Relaxed surfaces of CuGePSe (R3m)

Miller indices refer to the conventional cell with roughly a = 3.9 Å, c = 19.1 Å. A slab's termination, or an adsorbate's site, needn't be the most stable one. Unless it was free, the lattice is the bulk crystal's, which may come from another functional.

A (01-12) slab (5 Cu, 5 Ge, 5 P and 5 Se atoms), relaxed in r2SCAN with the first 4 atoms held:
20
Lattice="3.8454 0 0 0 6.7291 0 0 0 27.4928" pbc="T T F"
Ge 0 0.077 13.357
Cu 1.923 3.458 13.363
Se 0 2.302 14.135
P 1.923 5.531 14.088
Ge 0 1.939 6.795
Se 0 4.28 7.686
Cu 1.923 5.561 7.693
P 1.923 1.004 7.969
Cu 0 4.58 10.07
Ge 1.923 1.187 10.269
Se 1.923 3.459 10.992
P 0 6.647 10.989
Cu 0 2.343 16.507
Ge 1.923 5.715 16.484
P 0 4.475 17.187
Se 1.923 1.226 17.351
Ge 0 4.503 19.603
Cu 1.923 1.14 19.754
P 1.923 3.335 20.312
Se 0 6.698 20.548

A (0001) slab (2 Cu, 2 Ge, 2 P and 2 Se atoms), relaxed in r2SCAN with the first 4 atoms held:
8
Lattice="3.8454 0 0 -1.9227 3.3302 0 0 0 24.648" pbc="T T F"
Se 1.923 1.11 10.39
Cu 0 2.22 11.226
P 0 2.22 13.422
Ge 0 0 14.385
P 0 0 7.04
Ge 1.923 1.11 8.003
Se 0 0 16.831
Cu 1.923 1.11 16.966

A (01-15) slab (6 Cu, 6 Ge, 6 P and 6 Se atoms), relaxed in r2SCAN with the first 8 atoms held:
24
Lattice="3.8454 0 0 1.9227 8.4355 0 0 0 28.2301" pbc="T T F"
Ge 3.845 2.8 12.086
P 1.923 1.344 12.288
Cu 1.923 5.935 13.351
Se 3.845 4.575 13.637
Ge 1.923 0.609 14.593
P 1.923 7.589 14.796
Cu 3.845 3.743 15.858
Se 1.923 2.384 16.145
Ge 3.845 6.88 6.826
P 1.923 5.49 7.322
Se 1.923 0.404 8.401
Cu 3.845 1.656 8.762
Ge 1.923 4.977 9.554
P 3.845 3.544 9.861
Cu 3.845 8.173 10.704
Se 1.923 6.789 11.119
Ge 1.923 6.831 17.077
P 3.845 5.424 17.316
Cu 1.923 1.584 18.388
Se 3.845 0.186 18.662
Ge 3.845 4.537 19.585
P 1.923 3.224 19.885
Cu 1.923 7.166 20.458
Se 3.845 6.205 21.314

A (11-20) slab (7 Cu, 7 Ge, 7 P and 7 Se atoms), relaxed in r2SCAN:
28
Lattice="6.6605 0 0 2.2202 6.3522 0 0 0 25.6763" pbc="T T F"
Se 4.38 5.443 6.635
P 6.751 2.385 7.075
Cu 0.337 0.241 7.535
Ge 4.76 3.383 7.615
Cu 5.358 6.246 8.738
P 3.263 2.181 9.013
Ge 7.72 3.194 9.016
Se 7.678 5.567 8.952
Se 4.397 5.466 10.846
Cu 6.616 0.008 10.883
P 6.641 2.214 10.943
Ge 4.397 3.089 10.951
P 3.249 2.154 12.838
Ge 7.71 3.174 12.838
Se 7.745 5.536 12.838
Cu 5.472 6.289 12.838
P 6.641 2.214 14.733
Ge 4.397 3.089 14.726
Cu 6.616 0.008 14.793
Se 4.397 5.466 14.83
P 3.263 2.181 16.663
Ge 7.72 3.194 16.66
Se 7.678 5.567 16.724
Cu 5.358 6.246 16.938
Cu 0.337 0.241 18.141
Ge 4.76 3.383 18.062
P 6.751 2.385 18.601
Se 4.38 5.443 19.041
